Relaxed crystal structures

Rb2Li4UO6 (P-3m1), relaxed in r2SCAN:
{"group": "P-3m1", "cell": {"a": 6.087, "c": 5.67}, "sites": [["U", "1a", 0, 0, 0], ["Li", "1b", 0, 0, 0.5], ["Li", "3e", 0.5, 0, 0], ["Rb", "2d", "1/3", "2/3", 0.559], ["O", "6i", 0.1639, 0.8361, 0.2027]]}

Rb2Li4UO6 (P1), no spin, relaxed in r2SCAN:
{"group": "P1", "cell": {"a": 5.707, "b": 5.565, "c": 6.303, "alpha": 90.3, "beta": 80.74, "gamma": 107.88}, "sites": [["U", "1a", 0, 0, 0], ["Li", "1a", 0.1476, 0.1065, 0.5399], ["Li", "1a", 0.47, -0.0086, 0.1309], ["Li", "1a", 0.0134, 0.5069, 0.8566], ["Li", "1a", 0.3961, 0.5003, 0.0817], ["Rb", "1a", 0.5015, 0.8151, 0.6309], ["Rb", "1a", 0.8302, 0.4437, 0.4002], ["O", "1a", 0.1951, 0.7475, 0.0404], ["O", "1a", 0.1987, 0.1914, 0.2489], ["O", "1a", 0.6722, 0.7705, 0.1854], ["O", "1a", 0.7693, 0.2139, 0.977], ["O", "1a", 0.9566, 0.806, 0.711], ["O", "1a", 0.2537, 0.2887, 0.7853]]}

RbLi3SiO4 (P-1), relaxed in r2SCAN:
{"group": "P-1", "cell": {"a": 5.886, "b": 5.428, "c": 7.652, "alpha": 66.77, "beta": 107, "gamma": 101.72}, "sites": [["Rb", "2i", 0.516, 0.3489, 0.2888], ["Si", "2i", 0.1417, 0.0571, 0.7768], ["Li", "2i", 0.3559, 0.8792, 0.2238], ["Li", "2i", 0.0499, 0.3504, 0.9382], ["Li", "2i", 0.063, 0.3537, 0.4239], ["O", "2i", 0.9179, 0.2531, 0.6651], ["O", "2i", 0.049, 0.7355, 0.8199], ["O", "2i", 0.2696, 0.1205, 0.9758], ["O", "2i", 0.3217, 0.1615, 0.628]]}

RbLi3TiO4 (P-1), relaxed in r2SCAN:
{"group": "P-1", "cell": {"a": 5.65, "b": 5.682, "c": 7.133, "alpha": 70.87, "beta": 108.64, "gamma": 91.52}, "sites": [["Rb", "2i", 0.4884, 0.4713, 0.2651], ["Ti", "2i", 0.2528, 0.0131, 0.8107], ["Li", "2i", 0.2945, 0.9769, 0.3268], ["Li", "2i", 0.0679, 0.337, 0.9403], ["Li", "2i", 0.0393, 0.3366, 0.422], ["O", "2i", 0.969, 0.2638, 0.6847], ["O", "2i", 0.1062, 0.7159, 0.8534], ["O", "2i", 0.3657, 0.128, 0.0472], ["O", "2i", 0.3325, 0.1143, 0.5675]]}

RbLi3GeO4 (P-1), relaxed in r2SCAN:
{"group": "P-1", "cell": {"a": 6.057, "b": 5.508, "c": 6.912, "alpha": 71.39, "beta": 105.07, "gamma": 92.34}, "sites": [["Rb", "2i", 0.4899, 0.4703, 0.2441], ["Ge", "2i", 0.1829, 0.0346, 0.7868], ["Li", "2i", 0.322, 0.9565, 0.3143], ["Li", "2i", 0.0444, 0.3411, 0.9353], ["Li", "2i", 0.0488, 0.3516, 0.4154], ["O", "2i", 0.9368, 0.2638, 0.6655], ["O", "2i", 0.1028, 0.7116, 0.8432], ["O", "2i", 0.2975, 0.1182, 0.0155], ["O", "2i", 0.3305, 0.1206, 0.5853]]}

RbLi3TiO4 (I4/m), relaxed in r2SCAN:
{"group": "I4/m", "cell": {"a": 11.566, "c": 6.632}, "sites": [["Rb", "2a", 0, 0, 0], ["Rb", "2b", 0, 0, 0.5], ["Rb", "4d", 0, 0.5, 0.25], ["Ti", "8h", 0.2719, 0.9171, 0], ["Li", "8h", 0.4033, 0.2231, 0], ["Li", "16i", 0.2306, 0.0971, 0.2578], ["O", "16i", 0.1919, 0.9078, 0.2373], ["O", "8h", 0.3141, 0.07, 0], ["O", "8h", 0.3986, 0.8229, 0]]}

RbLi3TiO4 (P-1), relaxed in r2SCAN:
{"group": "P-1", "cell": {"a": 6.046, "b": 5.74, "c": 7.448, "alpha": 68.94, "beta": 107.25, "gamma": 97.4}, "sites": [["Rb", "2i", 0.5186, 0.3937, 0.2699], ["Ti", "2i", 0.1552, 0.0467, 0.7834], ["Li", "2i", 0.3472, 0.8949, 0.2586], ["Li", "2i", 0.0474, 0.3542, 0.9371], ["Li", "2i", 0.0668, 0.363, 0.4185], ["O", "2i", 0.9159, 0.2724, 0.6586], ["O", "2i", 0.0731, 0.7116, 0.8327], ["O", "2i", 0.2829, 0.1277, 0.0042], ["O", "2i", 0.3343, 0.1604, 0.6111]]}
